Relaxed structures from a DFT study of these cases:
- the reaction O-H* + HfCp(NMe2)3 → O-Hf(C5H5)(NMe2)2* + HNMe2 (HfCp(NMe2)3 = (cyclopentadienyl)tris(dimethylamido)hafnium) at a full inhibitor layer of butanethiol (bound by BuSH + OH* → C4H9S* + H2O; 3.3 per nm²), less one molecule per cell, on amorphous HfO2 with 6.7 OH per nm²
- (cyclopentadienyl)tris(dimethylamido)hafnium adsorbed on a full inhibitor layer of butanethiol (bound by BuSH + OH* → C4H9S* + H2O; 3.3 per nm²), less one molecule per cell, on amorphous HfO2 with 6.7 OH per nm²
- the reaction [C4H9S]* + HfCp(NMe2)3 → NMe2* + [C4H9S]Hf(C5H5)(NMe2)2 (HfCp(NMe2)3 = (cyclopentadienyl)tris(dimethylamido)hafnium) at a full inhibitor layer of butanethiol (bound by BuSH + OH* → C4H9S* + H2O; 3.3 per nm²), less one molecule per cell, on amorphous HfO2 with 6.7 OH per nm²
- the reaction [C4H9S]* + HfCp(NMe2)3 → NMe2* + [C4H9S]Hf(C5H5)(NMe2)2 (HfCp(NMe2)3 = (cyclopentadienyl)tris(dimethylamido)hafnium) at a full inhibitor layer of butanethiol (bound by BuSH + OH* → C4H9S* + H2O; 3.3 per nm²) on amorphous HfO2 with 6.7 OH per nm²
- (cyclopentadienyl)tris(dimethylamido)hafnium adsorbed on a full inhibitor layer of butanethiol (bound by BuSH + OH* → C4H9S* + H2O; 3.3 per nm²) on amorphous HfO2 with 6.7 OH per nm²
- the reaction O-H* + HfCp(NMe2)3 → O-Hf(C5H5)(NMe2)2* + HNMe2 (HfCp(NMe2)3 = (cyclopentadienyl)tris(dimethylamido)hafnium) at a full inhibitor layer of butanethiol (bound by BuSH + OH* → C4H9S* + H2O; 3.3 per nm²) on amorphous HfO2 with 6.7 OH per nm²

They can include metastable forms and reference structures, such as a clean host or a free molecule. Learned potentials proposed many of the starting structures, and made any amorphous part.

A slab (C23H61Hf29N3O60S3), relaxed in r2SCAN+rVV10 with the first 49 atoms held:
179
Lattice="11.0452 0 0 -0.3012 10.8186 0 0 0 35" pbc="T T F"
H 3.936 6.808 6
O 4.147 7.473 6.655
H 0.503 1.544 7.021
H 2.618 3.776 7.005
O 1.034 0.885 7.479
O 1.971 3.436 7.627
H 6.892 8.544 7.691
O 1.544 9.102 7.869
O 9.528 8.735 8.066
Hf 3.057 7.979 8.209
H 4.377 10.627 8.22
O 2.018 6.307 8.3
O 4.565 9.685 8.311
O 6.901 8.257 8.61
Hf -0.088 9.996 8.559
O 10.165 4.413 8.75
Hf 2.333 1.742 8.914
O 4.261 1.958 8.916
Hf 1.026 4.792 8.981
H 6.879 6.044 8.958
O 9.872 0.572 9.287
O 6.962 5.309 9.578
O 7.571 2.533 9.751
Hf 8.725 8.243 9.782
O 1.72 0.124 9.932
Hf 5.617 9.168 10.042
O 1.548 3.061 10.13
Hf 8.717 4.309 10.109
O 3.958 7.954 10.117
Hf 5.618 2.347 10.356
O 9.403 6.454 10.389
O 10.53 9.066 10.431
O 5.564 0.263 10.567
Hf 8.797 1.012 10.78
O 7.66 9.826 10.836
O 0.983 5.385 10.872
O 5.046 4.194 10.951
O 6.887 7.56 10.973
O 9.74 2.813 11.216
Hf 6.206 5.764 11.69
O 1.466 8.172 11.661
Hf 0.733 10.249 11.7
Hf -0.152 6.857 11.828
Hf 0.517 3.438 11.92
O 7.726 4.499 11.956
O 4.279 2.079 12.061
O 6.846 1.814 12.203
Hf 3.387 7.977 12.179
O 5.192 9.052 12.168
O 9.97 0.193 12.26
O 1.004 1.504 12.353
O 4.172 6.147 12.358
O 10.278 5.031 12.6
O 2.802 10.183 12.586
Hf 5.139 0.319 12.683
Hf 7.374 8.713 12.736
Hf 4.018 3.961 12.799
O 9.391 8.111 12.798
O 2.035 4.151 13.201
O 6.792 6.877 13.403
O 6.671 10.452 13.534
Hf 7.378 3.18 13.597
O 5.769 4.38 13.61
O 0.425 9.9 13.709
O 0.4 6.844 13.908
Hf 10.779 1.081 13.991
O 8.833 1.787 14.297
O -0.031 3.151 14.266
O 3.038 8.065 14.272
O 3.778 2.784 14.54
O 4.417 0.153 14.638
Hf 10.271 5.136 14.582
Hf 10.139 8.602 14.74
Hf 2.23 10.077 14.722
O 8.269 4.749 14.791
O 7.888 8.712 14.92
O 1.583 1.183 15.036
O 6.452 1.894 15.029
Hf 7.874 0.237 15.162
Hf 1.929 3.353 15.161
Hf 7.487 6.665 15.27
H 4.894 7.521 15.31
O 9.577 10.534 15.342
Hf 1.905 6.808 15.432
O 3.263 5.194 15.52
O 9.507 6.834 15.598
O 0.904 8.589 15.821
O 0.785 5.037 15.873
O 5.493 7.065 15.926
Hf 4.614 1.714 15.989
H 6.344 3.55 16.629
O 5.393 3.564 16.782
H 1.001 0.32 17.018
O 2.883 2.73 16.972
H 8.4 3.969 16.996
Hf 4.542 5.472 17.048
O 2.998 7.119 17.206
S 2.983 10.456 17.229
S 6.692 0.571 17.419
H 3.125 8.057 17.438
S 7.149 5.897 17.713
H 9.861 10.092 17.675
H 2.979 3.188 17.822
C 1.619 0.08 17.88
C 8.204 4.421 17.974
H 10.095 5.426 18.001
H 10.454 2.902 18.1
H 0.945 8.831 18.239
H 1.738 1.003 18.445
H 6.581 9.195 18.418
H 7.625 3.702 18.55
H 9.806 7.774 18.606
C 9.517 4.769 18.658
C 0.675 9.788 18.69
C 10.198 9.897 18.698
C 6.171 10.152 18.748
O 3.984 5.004 18.834
H 5.091 10.033 18.86
C 10.327 3.518 19.002
C 9.526 8.635 19.219
H 8.44 8.703 19.18
H 3.734 1.233 19.289
H 0.292 3.82 19.303
H 2.786 6.45 19.269
H 9.894 10.771 19.284
H 0.688 7.01 19.41
H 9.31 5.333 19.575
H 5.039 2.35 19.661
H 2.88 8.775 19.742
H 1.053 9.79 19.719
H 8.716 2.291 19.8
H 7.889 10.73 19.901
C 6.811 10.633 20.04
C 4.169 1.845 20.09
C 9.682 2.694 20.11
H 1.531 1.6 20.216
H 6.698 3.863 20.164
H 6.388 6.513 20.204
N 2.613 6.713 20.24
H 4.349 7.884 20.167
H 6.744 0.82 20.27
H 9.804 8.418 20.254
H 10.307 1.848 20.397
C 1.143 6.791 20.375
C 3.292 8.009 20.403
N 3.217 2.793 20.629
H 0.758 5.845 20.757
H 4.529 1.142 20.864
Hf 3.802 4.746 20.914
H 9.519 3.306 21.002
C 6.281 4.438 20.973
C 6.119 5.84 21.003
H 6.824 8.688 20.971
C 2.014 2.117 21.055
H 0.862 7.579 21.071
C 6.529 9.713 21.222
H 3.21 8.354 21.435
H 5.45 9.689 21.411
H 1.298 2.826 21.467
H 2.218 1.349 21.821
C 5.787 3.913 22.195
C 5.528 6.183 22.239
H 8.346 10.162 22.31
H 5.77 2.87 22.478
N 2.451 4.917 22.537
C 7.266 10.163 22.476
H 2.155 7.008 22.605
H 5.254 7.178 22.56
H 7.279 0.361 22.755
C 5.333 4.997 22.976
H 2.951 2.957 23.169
C 2.037 6.122 23.22
H 7.058 9.509 23.324
C 2.433 3.848 23.522
H 0.985 6.079 23.547
H 1.405 3.554 23.789
H 4.885 4.93 23.955
H 2.638 6.287 24.133
H 2.918 4.158 24.463

A slab (C21H54Hf29N2O60S3), relaxed in r2SCAN+rVV10 with the first 49 atoms held:
169
Lattice="11.0452 0 0 -0.3012 10.8186 0 0 0 35" pbc="T T F"
H 3.936 6.808 6
O 4.147 7.473 6.655
H 0.503 1.544 7.021
H 2.618 3.776 7.005
O 1.034 0.885 7.479
O 1.971 3.436 7.627
H 6.892 8.544 7.691
O 1.544 9.102 7.869
O 9.528 8.735 8.066
Hf 3.057 7.979 8.209
H 4.377 10.627 8.22
O 2.018 6.307 8.3
O 4.565 9.685 8.311
O 6.901 8.257 8.61
Hf -0.088 9.996 8.559
O 10.165 4.413 8.75
Hf 2.333 1.742 8.914
O 4.261 1.958 8.916
Hf 1.026 4.792 8.981
H 6.879 6.044 8.958
O 9.872 0.572 9.287
O 6.962 5.309 9.578
O 7.571 2.533 9.751
Hf 8.725 8.243 9.782
O 1.72 0.124 9.932
Hf 5.617 9.168 10.042
O 1.548 3.061 10.13
Hf 8.717 4.309 10.109
O 3.958 7.954 10.117
Hf 5.618 2.347 10.356
O 9.403 6.454 10.389
O 10.53 9.066 10.431
O 5.564 0.263 10.567
Hf 8.797 1.012 10.78
O 7.66 9.826 10.836
O 0.983 5.385 10.872
O 5.046 4.194 10.951
O 6.887 7.56 10.973
O 9.74 2.813 11.216
Hf 6.206 5.764 11.69
O 1.466 8.172 11.661
Hf 0.733 10.249 11.7
Hf -0.152 6.857 11.828
Hf 0.517 3.438 11.92
O 7.726 4.499 11.956
O 4.279 2.079 12.061
O 6.846 1.814 12.203
Hf 3.387 7.977 12.179
O 5.192 9.052 12.168
O 9.972 0.19 12.258
O 1.007 1.503 12.359
O 4.178 6.149 12.361
O 10.278 5.031 12.607
O 2.803 10.187 12.589
Hf 5.136 0.317 12.682
Hf 7.377 8.711 12.735
Hf 4.024 3.963 12.804
O 9.395 8.117 12.799
O 2.037 4.132 13.19
O 6.814 6.868 13.402
O 6.67 10.448 13.529
Hf 7.389 3.179 13.59
O 5.778 4.378 13.611
O 0.429 9.902 13.71
O 0.394 6.846 13.907
Hf 10.783 1.076 13.993
O 8.843 1.789 14.286
O -0.029 3.149 14.263
O 3.039 8.074 14.264
O 3.783 2.78 14.548
O 4.425 0.157 14.642
Hf 10.271 5.132 14.592
Hf 10.139 8.607 14.742
Hf 2.231 10.084 14.733
O 8.27 4.738 14.827
O 7.889 8.708 14.921
O 6.469 1.901 15.02
Hf 7.886 0.237 15.15
O 1.568 1.178 15.062
Hf 1.924 3.344 15.149
H 4.872 7.452 15.216
Hf 7.492 6.657 15.275
O 3.27 5.213 15.422
Hf 1.898 6.815 15.411
O 9.583 10.532 15.351
O 9.512 6.835 15.603
O 0.914 8.603 15.818
O 0.794 5.029 15.867
O 5.467 7.018 15.854
Hf 4.647 1.721 15.985
H 6.385 3.589 16.582
O 5.44 3.582 16.768
O 2.962 2.825 16.947
Hf 4.51 5.458 16.974
H 1.07 0.397 17.239
H 8.161 3.89 17.227
O 3.003 7.078 17.159
S 3.047 10.488 17.228
S 6.762 0.531 17.413
H 3.108 7.963 17.538
S 7.071 5.983 17.753
H 2.717 2.737 17.879
C 1.745 0.068 18.03
H 10.402 3.014 18.026
H 9.942 5.462 18.006
H 9.95 10.081 18.003
C 8.041 4.479 18.143
H 6.908 9.081 18.107
H 1.058 8.789 18.151
H 5.264 9.603 18.494
C 6.315 9.901 18.519
H 1.906 0.912 18.705
C 9.414 4.807 18.706
H 10.082 7.666 18.728
H 7.442 3.893 18.842
O 3.996 5.077 18.822
C 0.87 9.679 18.755
C 10.25 3.555 18.971
C 10.405 9.785 18.956
H 0.2 3.866 19.309
H 1.837 6.44 19.379
C 9.808 8.466 19.421
H 4.977 1.863 19.543
H 8.72 8.493 19.463
H 8.712 2.154 19.62
H 9.291 5.373 19.637
H 1.379 9.533 19.715
H 10.17 10.585 19.667
H 3.822 0.551 19.757
C 6.752 10.24 19.934
C 9.624 2.621 19.999
H 7.831 10.417 19.954
H 6.586 0.358 20.248
C 4.206 1.472 20.215
H 0.283 6.156 20.18
H 10.31 1.817 20.269
N 3.159 2.452 20.426
H 6.584 5.758 20.426
C 1.348 6.355 20.351
H 10.174 8.189 20.412
H 6.75 8.174 20.549
Hf 3.705 4.45 20.62
H 1.688 0.976 20.814
H 9.372 3.165 20.915
H 1.414 7.332 20.855
H 5.286 9.051 20.949
C 6.38 9.137 20.918
H 6.603 3.13 21.002
H 4.7 1.177 21.159
N 1.946 5.304 21.152
C 6.033 5.275 21.221
C 2.106 1.893 21.256
H 1.291 2.607 21.376
C 6.027 3.89 21.51
C 5.137 5.909 22.111
H 4.902 6.963 22.133
H 2.471 1.613 22.261
H 0.194 4.938 22.262
C 6.928 9.404 22.313
H 8.019 9.458 22.293
C 1.259 5.168 22.416
C 5.136 3.672 22.591
H 6.557 10.356 22.702
H 4.911 2.716 23.042
H 1.683 4.359 23.016
C 4.592 4.918 22.965
H 1.307 6.094 23.012
H 6.647 8.619 23.017
H 3.875 5.09 23.753

A slab (C12H38Hf28O60S3), relaxed in r2SCAN+rVV10 with the first 49 atoms held:
141
Lattice="11.0452 0 0 -0.3012 10.8186 0 0 0 30" pbc="T T F"
H 3.936 6.808 6
O 4.147 7.473 6.655
H 0.503 1.544 7.021
H 2.618 3.776 7.005
O 1.034 0.885 7.479
O 1.971 3.436 7.627
H 6.892 8.544 7.691
O 1.544 9.102 7.87
O 9.528 8.735 8.066
Hf 3.057 7.979 8.209
H 4.377 10.627 8.22
O 2.018 6.307 8.3
O 4.565 9.685 8.312
O 6.901 8.257 8.61
Hf -0.088 9.996 8.559
O 10.165 4.413 8.75
Hf 2.333 1.742 8.914
O 4.261 1.958 8.916
Hf 1.026 4.792 8.981
H 6.879 6.044 8.958
O 9.872 0.572 9.287
O 6.962 5.309 9.578
O 7.571 2.533 9.751
Hf 8.725 8.243 9.782
O 1.72 0.124 9.932
Hf 5.617 9.168 10.042
O 1.548 3.061 10.13
Hf 8.717 4.309 10.109
O 3.958 7.954 10.117
Hf 5.618 2.347 10.356
O 9.403 6.454 10.389
O 10.53 9.066 10.431
O 5.564 0.263 10.567
Hf 8.797 1.012 10.78
O 7.66 9.826 10.836
O 0.983 5.385 10.872
O 5.046 4.194 10.951
O 6.887 7.56 10.973
O 9.74 2.813 11.216
Hf 6.206 5.764 11.69
O 1.466 8.172 11.661
Hf 0.733 10.249 11.7
Hf -0.152 6.857 11.828
Hf 0.517 3.438 11.92
O 7.726 4.499 11.956
O 4.279 2.079 12.061
O 6.846 1.814 12.203
Hf 3.387 7.977 12.179
O 5.192 9.052 12.168
O 9.969 0.191 12.26
O 1.006 1.501 12.361
O 4.179 6.151 12.359
O 10.28 5.031 12.611
O 2.802 10.185 12.587
Hf 5.134 0.317 12.681
Hf 7.379 8.715 12.735
Hf 4.024 3.962 12.804
O 9.398 8.117 12.797
O 2.038 4.129 13.185
O 6.823 6.869 13.396
O 6.665 10.449 13.535
Hf 7.383 3.184 13.595
O 5.776 4.391 13.614
O 0.426 9.896 13.711
O 0.397 6.845 13.909
Hf 10.78 1.074 13.997
O 8.842 1.797 14.284
O -0.025 3.143 14.27
O 3.035 8.066 14.265
O 3.791 2.766 14.531
O 4.424 0.152 14.639
Hf 10.277 5.127 14.594
Hf 10.134 8.609 14.743
Hf 2.226 10.086 14.736
O 8.274 4.74 14.826
O 7.894 8.705 14.914
O 6.462 1.919 15.029
O 1.577 1.165 15.065
Hf 1.937 3.322 15.146
Hf 7.88 0.255 15.152
H 4.877 7.517 15.156
Hf 7.494 6.664 15.269
O 9.575 10.534 15.347
O 3.289 5.208 15.403
Hf 1.889 6.826 15.417
O 9.514 6.832 15.602
O 5.461 7.082 15.803
O 0.91 8.596 15.83
O 0.816 5.029 15.862
Hf 4.634 1.705 15.992
H 6.333 3.574 16.674
O 5.377 3.587 16.789
O 2.882 2.692 16.95
Hf 4.521 5.51 16.909
H 8.103 3.92 17.247
O 3.023 7.098 17.174
S 3.1 10.396 17.201
S 6.758 0.491 17.419
H 3.163 8.03 17.428
H 1.366 0.752 17.632
H 3.048 3.291 17.705
H 5.623 9.07 17.665
S 7.018 6.016 17.752
H 10.338 3.12 17.881
H 9.868 5.574 17.927
H 0.956 9.855 18.059
C 1.575 10.752 18.142
C 8.006 4.528 18.153
H 7.269 9.226 18.292
C 6.282 9.694 18.27
H 1.072 4.722 18.575
O 3.703 4.824 18.585
C 9.393 4.896 18.646
C 10.27 3.663 18.834
H 7.45 3.952 18.895
H 3.07 5.318 19.109
C 0.621 4.041 19.3
H 1.273 3.17 19.39
H 9.795 2.976 19.543
C 2.157 0.283 19.591
H 2.741 1.21 19.635
H 9.313 5.448 19.589
H 4.812 10.462 19.625
H 4.704 7.971 19.681
C 5.726 9.861 19.673
H 0.199 1.129 19.873
H 2.477 10.323 20.048
H 0.59 4.542 20.272
H 6.323 7.9 20.339
C 5.416 8.514 20.317
H 6.439 10.42 20.289
C 0.869 0.437 20.394
H 0.047 10.292 20.42
C 4.845 8.656 21.721
H 3.915 9.23 21.71
C 1.124 0.931 21.811
H 1.6 1.915 21.8
H 4.633 7.682 22.166
H 1.789 0.25 22.349
H 0.198 1.013 22.383
H 5.545 9.179 22.378

A slab (C12H38Hf28O60S3), relaxed in r2SCAN+rVV10 with the first 49 atoms held:
141
Lattice="11.0452 0 0 -0.3012 10.8186 0 0 0 30" pbc="T T F"
H 3.936 6.808 6
O 4.147 7.473 6.655
H 0.503 1.544 7.021
H 2.618 3.776 7.005
O 1.034 0.885 7.479
O 1.971 3.436 7.627
H 6.892 8.544 7.691
O 1.544 9.102 7.87
O 9.528 8.735 8.066
Hf 3.057 7.979 8.209
H 4.377 10.627 8.22
O 2.018 6.307 8.3
O 4.565 9.685 8.312
O 6.901 8.257 8.61
Hf -0.088 9.996 8.559
O 10.165 4.413 8.75
Hf 2.333 1.742 8.914
O 4.261 1.958 8.916
Hf 1.026 4.792 8.981
H 6.879 6.044 8.958
O 9.872 0.572 9.287
O 6.962 5.309 9.578
O 7.571 2.533 9.751
Hf 8.725 8.243 9.782
O 1.72 0.124 9.932
Hf 5.617 9.168 10.042
O 1.548 3.061 10.13
Hf 8.717 4.309 10.109
O 3.958 7.954 10.117
Hf 5.618 2.347 10.356
O 9.403 6.454 10.389
O 10.53 9.066 10.431
O 5.564 0.263 10.567
Hf 8.797 1.012 10.78
O 7.66 9.826 10.836
O 0.983 5.385 10.872
O 5.046 4.194 10.951
O 6.887 7.56 10.973
O 9.74 2.813 11.216
Hf 6.206 5.764 11.69
O 1.466 8.172 11.661
Hf 0.733 10.249 11.7
Hf -0.152 6.857 11.828
Hf 0.517 3.438 11.92
O 7.726 4.499 11.956
O 4.279 2.079 12.061
O 6.846 1.814 12.203
Hf 3.387 7.977 12.179
O 5.192 9.052 12.168
O 9.964 0.19 12.263
O 1.003 1.5 12.36
O 4.178 6.15 12.359
O 10.28 5.03 12.61
O 2.8 10.188 12.589
Hf 5.13 0.317 12.681
Hf 7.376 8.715 12.736
Hf 4.024 3.962 12.806
O 9.396 8.117 12.796
O 2.039 4.126 13.185
O 6.821 6.869 13.398
O 6.66 10.448 13.54
Hf 7.382 3.183 13.597
O 5.776 4.389 13.617
O 0.423 9.898 13.709
O 0.399 6.845 13.904
Hf 10.774 1.072 13.994
O 8.839 1.797 14.289
O -0.027 3.141 14.268
O 3.045 8.069 14.263
O 3.791 2.761 14.532
O 4.422 0.146 14.647
Hf 10.283 5.126 14.591
Hf 10.131 8.61 14.737
Hf 2.222 10.086 14.739
O 8.28 4.741 14.821
O 7.893 8.702 14.916
O 6.462 1.922 15.042
O 1.573 1.16 15.062
Hf 1.934 3.312 15.145
Hf 7.876 0.254 15.157
H 4.889 7.505 15.179
Hf 7.498 6.658 15.27
O 3.307 5.21 15.397
Hf 1.898 6.823 15.404
O 9.574 10.533 15.35
O 9.518 6.833 15.599
O 0.831 5.032 15.847
O 5.472 7.065 15.823
O 0.914 8.594 15.813
Hf 4.628 1.702 15.998
H 6.322 3.562 16.709
O 5.365 3.572 16.824
O 2.872 2.688 16.944
Hf 4.514 5.497 16.917
H 8.104 3.859 17.209
O 3.026 7.106 17.162
S 3.087 10.421 17.225
S 6.76 0.46 17.429
H 3.156 8.035 17.427
H 1.175 0.472 17.508
H 10.419 3.161 17.522
H 5.587 9.051 17.579
H 3.02 3.299 17.696
H 9.879 5.597 17.75
S 7.054 5.967 17.756
C 8.079 4.486 18.107
H 0.89 8.809 18.08
C 1.884 0.006 18.196
H 7.226 9.147 18.233
C 6.249 9.637 18.217
C 10.446 3.66 18.502
O 3.584 4.82 18.548
C 9.508 4.866 18.474
H 0.426 4.026 18.618
H 10.032 10.371 18.708
C 0.985 9.584 18.843
H 2.174 0.757 18.935
H 7.581 3.929 18.901
H 2.921 5.347 18.997
H 9.796 7.906 18.976
H 9.174 2.147 19.416
H 9.512 5.365 19.449
C 10.649 9.842 19.445
H 4.533 7.938 19.52
H 10.896 1.877 19.638
C 10.128 2.649 19.592
H 1.664 9.199 19.613
C 5.676 9.753 19.618
H 4.794 10.402 19.587
C 9.954 8.547 19.847
H 6.145 7.721 20.165
C 5.281 8.393 20.183
H 8.979 8.736 20.302
H 6.405 10.24 20.276
H 10.731 10.507 20.31
H 10.08 3.132 20.572
H 10.554 7.985 20.568
C 4.717 8.496 21.592
H 3.813 9.11 21.606
H 4.464 7.514 21.995
H 5.439 8.959 22.268

A slab (C23H61Hf29N3O60S3), relaxed in r2SCAN+rVV10 with the first 49 atoms held:
179
Lattice="11.0452 0 0 -0.3012 10.8186 0 0 0 35" pbc="T T F"
H 3.936 6.808 6
O 4.147 7.473 6.655
H 0.503 1.544 7.021
H 2.618 3.776 7.005
O 1.034 0.885 7.479
O 1.971 3.436 7.627
H 6.892 8.544 7.691
O 1.544 9.102 7.869
O 9.528 8.735 8.066
Hf 3.057 7.979 8.209
H 4.377 10.627 8.22
O 2.018 6.307 8.3
O 4.565 9.685 8.311
O 6.901 8.257 8.61
Hf -0.088 9.996 8.559
O 10.165 4.413 8.75
Hf 2.333 1.742 8.914
O 4.261 1.958 8.916
Hf 1.026 4.792 8.981
H 6.879 6.044 8.958
O 9.872 0.572 9.287
O 6.962 5.309 9.578
O 7.571 2.533 9.751
Hf 8.725 8.243 9.782
O 1.72 0.124 9.932
Hf 5.617 9.168 10.042
O 1.548 3.061 10.13
Hf 8.717 4.309 10.109
O 3.958 7.954 10.117
Hf 5.618 2.347 10.356
O 9.403 6.454 10.389
O 10.53 9.066 10.431
O 5.564 0.263 10.567
Hf 8.797 1.012 10.78
O 7.66 9.826 10.836
O 0.983 5.385 10.872
O 5.046 4.194 10.951
O 6.887 7.56 10.973
O 9.74 2.813 11.216
Hf 6.206 5.764 11.69
O 1.466 8.172 11.661
Hf 0.733 10.249 11.7
Hf -0.152 6.857 11.828
Hf 0.517 3.438 11.92
O 7.726 4.499 11.956
O 4.279 2.079 12.061
O 6.846 1.814 12.203
Hf 3.387 7.977 12.179
O 5.192 9.052 12.168
O 9.963 0.191 12.261
O 1.004 1.501 12.358
O 4.17 6.148 12.352
O 10.279 5.029 12.595
O 2.796 10.185 12.59
Hf 5.14 0.322 12.692
Hf 7.372 8.713 12.745
Hf 4.015 3.968 12.789
O 9.385 8.107 12.804
O 2.033 4.163 13.198
O 6.792 6.875 13.418
Hf 7.359 3.18 13.601
O 5.765 4.393 13.598
O 6.665 10.447 13.558
O 0.41 9.886 13.703
O 0.392 6.84 13.906
Hf 10.771 1.066 13.989
O 8.823 1.783 14.3
O -0.038 3.136 14.251
O 3.042 8.065 14.259
O 3.779 2.801 14.527
O 4.404 0.158 14.649
Hf 10.278 5.128 14.575
Hf 2.214 10.07 14.728
O 8.273 4.747 14.768
Hf 10.139 8.592 14.751
O 7.884 8.691 14.939
O 1.564 1.149 15.039
O 6.407 1.911 15.008
Hf 1.919 3.312 15.147
Hf 7.891 0.251 15.178
Hf 7.486 6.641 15.277
Hf 1.923 6.791 15.396
H 4.944 7.496 15.373
O 9.571 10.525 15.357
O 3.314 5.248 15.564
O 9.507 6.815 15.603
O 0.908 8.587 15.815
O 0.805 5.01 15.855
Hf 4.581 1.731 15.99
O 5.526 7.033 16.001
H 6.204 3.604 16.833
H 8.617 3.922 16.829
O 2.795 2.584 16.915
O 5.243 3.611 16.907
Hf 4.46 5.571 17.197
O 2.948 7.166 17.166
S 3.104 10.388 17.207
S 6.845 0.866 17.421
H 3.062 8.111 17.387
H 2.932 3.287 17.614
H 1.408 0.765 17.732
C 8.418 4.265 17.846
S 7.282 5.701 17.759
H 0.15 3.232 17.88
H 0.917 9.831 17.92
H 10.234 5.404 18.05
C 1.565 10.682 18.145
H 6.283 7.953 18.333
H 7.9 3.449 18.353
O 3.15 4.615 18.424
H 2.285 5.015 18.545
C 9.696 4.617 18.59
H 4.745 8.753 18.617
C 10.606 3.404 18.787
H 9.999 2.501 18.926
C 5.462 8.042 19.043
C 7.101 0.24 19.117
H 5.963 3.419 19.08
H 8.247 7.981 19.088
H 7.149 10.027 19.087
N 4.832 6.736 19.311
H 2.803 7.401 19.362
H 7.911 0.846 19.536
H 9.42 5.037 19.561
H 9.838 7.463 19.628
C 1.794 10.815 19.639
H 4.797 10.484 19.65
H 2.661 0.913 19.847
H 5.401 1.37 19.783
C 5.848 0.391 19.963
H 0.118 0.772 19.988
H 1.303 2.865 19.991
C 0.484 3.585 19.988
H 0.923 4.588 19.998
C 3.572 7.014 20.036
C 8.847 7.792 19.976
H 5.84 8.509 19.972
H 2.414 9.985 19.999
C 6.024 3.651 20.131
H -0.033 9.865 20.227
C 0.775 0.001 20.403
H 3.186 6.099 20.486
H 8.989 8.744 20.513
H 8.209 3.547 20.597
H 3.888 3.95 20.617
Hf 6.326 6.057 20.798
N 8.238 6.799 20.84
H 3.732 7.754 20.827
H -0.072 3.478 20.924
C 7.194 3.711 20.927
C 4.911 3.916 20.962
C 6.148 0.243 21.448
H 10.088 5.993 21.479
H 6.416 10.142 21.616
H 6.791 1.071 21.764
C 0.953 0.223 21.898
C 9.181 6.462 21.891
H 3.964 10.17 22.042
H 4.275 1.115 22.092
H 1.431 1.186 22.097
C 6.798 4.033 22.246
C 4.877 0.224 22.286
C 5.39 4.151 22.265
H 1.285 10.267 22.337
H -0.005 0.21 22.423
N 5.697 7.189 22.412
H 9.508 7.361 22.435
H 8.746 5.783 22.623
H 7.457 8.332 22.627
H 3.765 6.358 22.66
H 7.447 4.15 23.1
H 4.797 4.387 23.133
C 4.48 6.994 23.179
C 6.586 8.027 23.202
H 5.094 0.195 23.355
H 3.984 7.956 23.375
H 6.065 8.932 23.542
H 6.937 7.505 24.109
H 4.689 6.538 24.161
